Relaxed surfaces of LiAuS (Fddd)

Miller indices refer to the conventional cell with roughly a = 8.9 Å, b = 9.0 Å, c = 11.2 Å. A slab's termination, or an adsorbate's site, needn't be the most stable one. Unless it was free, the lattice is the bulk crystal's, which may come from another functional.

A (010) slab (12 Au, 12 Li and 12 S atoms), relaxed in r2SCAN:
36
Lattice="7.2182 0 0 -1.5419 7.0516 0 0 0 28.3697" pbc="T T F"
S 5.344 0.016 7.128
Li 0.366 0.263 7.56
Au 5.085 1.739 8.628
Au 4.184 5.372 8.639
S 1.842 0.022 9.378
Li 2.546 2.342 10.014
S 4.655 3.557 10.036
Li -0.454 4.764 9.958
Au 2.154 6.997 10.778
Au 0.06 0.109 10.866
S 1.05 3.584 11.571
Li 5.923 2.504 11.91
Li 3.418 4.613 11.935
S 5.446 0.033 12.299
Au 0.682 5.358 13.03
Au 1.422 1.838 13.062
S 4.695 3.564 13.867
Li 4.141 1.085 14.178
Li 5.203 6.04 14.192
S 1.83 0.06 14.502
Au -0.698 3.544 15.308
Au 2.899 3.574 15.34
S 5.439 0.039 16.071
Li 1.586 6.087 16.435
Li 0.533 1.032 16.459
S 1.087 3.555 16.799
Au 5.122 1.845 17.504
Au 4.185 5.361 17.591
S 1.832 0.019 18.334
Li 2.561 2.337 18.412
Li -0.446 4.751 18.356
S 4.656 3.567 18.992
Au 7.183 0.05 19.742
Au 2.165 6.998 19.73
Li 5.207 2.176 20.809
S 3.902 6.987 21.242

A (131) slab (32 Au, 32 Li and 32 S atoms), relaxed in r2SCAN:
96
Lattice="11.5649 0 0 -1.6181 14.3454 0 0 0 25.2476" pbc="T T F"
S 3.893 3.065 7.198
S 3.314 10.396 7.303
S 7.192 11.602 7.664
S 8.129 4.34 7.764
Li 8.212 9.595 8.207
Li 9.295 2.435 8.279
Au 9.344 12.12 8.297
Au 1.425 14.015 8.263
Au 4.926 1.502 8.502
Au 4.51 4.845 8.536
Au 10.255 4.922 8.51
Au 4.195 8.675 8.548
Li 2.011 3.607 8.555
Li 1.382 10.638 8.576
Au 3.785 12.231 8.621
Li 7.123 6.292 8.738
Li 6.414 13.579 8.787
S 0.838 5.56 9.085
S -0.087 12.482 9.075
Li -0.361 7.485 9.647
Li 0.592 0.273 9.748
S 4.988 6.809 9.723
Au 6.319 10.966 9.744
S 9.7 0.746 9.848
Au 7.168 3.7 9.793
S 8.74 7.924 9.799
S 4.321 14.179 9.839
Li 2.506 6.969 10.162
S 1.101 9.204 10.601
S 1.867 2.145 10.668
Li 3.624 0.177 10.769
Li 0.657 4.446 11.21
Au 9.296 6.159 11.24
Li 6.42 8.246 11.169
Au 8.974 9.77 11.201
Li 7.378 1.148 11.339
Au 9.818 2.605 11.256
Au 4.01 2.765 11.324
Au 3.247 9.809 11.278
Li -0.028 11.417 11.325
Au 8.527 13.323 11.291
Li 4.855 5.526 11.849
S 5.404 10.466 11.847
Li 4.076 12.624 11.839
S 6.194 3.293 11.885
S 10.025 4.461 12.644
S 2.425 5.759 12.604
Au 0.042 8.63 12.579
S 9.26 11.589 12.63
S 1.572 12.976 12.617
Au 0.843 1.59 12.669
Li 7.595 4.694 13.399
S 6.256 6.927 13.362
Li 6.756 11.941 13.408
S 5.428 14.099 13.4
Au 8.439 7.455 13.923
Li 5.071 9.072 13.908
Li -0.705 13.148 13.923
Au 9.203 0.411 13.97
Au 3.476 0.45 14.046
Au 3.153 4.061 14.008
Li 0.228 5.773 14.038
Au 2.631 7.615 13.992
Au 2.304 11.242 13.956
Li 6.029 1.974 14.079
Li 8.826 10.043 14.479
S 11.349 1.016 14.647
S 10.583 8.075 14.58
Li 9.944 3.251 15.086
S 3.71 2.296 15.449
S 2.749 9.474 15.4
S 6.511 10.387 15.409
S 7.461 3.411 15.525
Au 5.282 6.52 15.455
Li 0.293 9.947 15.5
Au 4.513 13.599 15.503
Li 1.246 2.735 15.601
S 0.047 4.66 16.162
S -0.646 12.084 16.173
Li 5.326 3.928 16.51
Li 4.417 10.986 16.461
Au 7.046 12.335 16.627
Au 8.254 1.544 16.7
Au 2.195 5.298 16.737
Au 7.939 5.375 16.711
Li 10.439 6.613 16.693
Au 7.523 8.718 16.745
Li 9.449 13.927 16.671
Li 4.237 0.624 17.041
Li 3.155 7.785 16.968
Au 9.407 10.55 16.984
Au 1.488 12.445 16.95
S 4.321 5.88 17.483
S 3.639 12.964 17.584
S 7.518 14.169 17.944
S 8.557 7.155 18.05

A (110) slab (16 Au, 16 Li and 16 S atoms), relaxed in r2SCAN with the first 18 atoms held:
48
Lattice="6.3775 0 0 0 11.2456 0 0 0 26.9747" pbc="T T F"
S 0.271 1.406 11.655
S 3.46 9.84 11.655
Au 4.818 2.811 11.893
Au 1.63 8.434 11.893
S 2.988 4.217 12.131
S 6.176 7.028 12.131
Au 0.047 0 13.487
Au 3.236 0 13.487
Li 1.641 2.549 13.487
Li 4.83 5.361 13.487
Li 1.641 5.885 13.487
Li 4.83 8.696 13.487
S 0.295 4.217 14.844
S 3.484 7.028 14.844
Au 4.842 2.811 15.082
Au 1.653 8.434 15.082
S 3.011 1.406 15.32
S 6.2 9.84 15.32
Li 1.399 5.735 7.926
Li 0.257 1.288 8.179
Au 4.29 11.031 8.315
S 2.624 1.384 8.373
S 3.361 7.003 8.4
Au 4.405 2.864 8.612
Au 1.586 8.457 8.579
S 0.087 3.922 8.664
S 6.3 10.033 8.959
Li 4.957 8.127 10.023
Li 1.838 11.072 10.218
Li 1.785 3.006 10.279
Au 3.119 5.623 10.255
Au 6.26 5.439 10.422
Li 5.2 11.085 10.784
Li 1.261 0.173 16.187
Au 0.211 5.808 16.552
Au 3.352 5.623 16.72
Li 4.685 8.242 16.693
Li 4.628 0.174 16.758
Li 1.509 3.122 16.961
S 0.169 1.21 18.02
S 0.005 7.326 18.308
Au 4.884 2.789 18.397
Au 2.064 8.385 18.36
S 3.111 4.244 18.576
S 3.847 9.863 18.601
Au 2.182 0.217 18.659
Li 6.213 9.96 18.791
Li 5.072 5.514 19.047
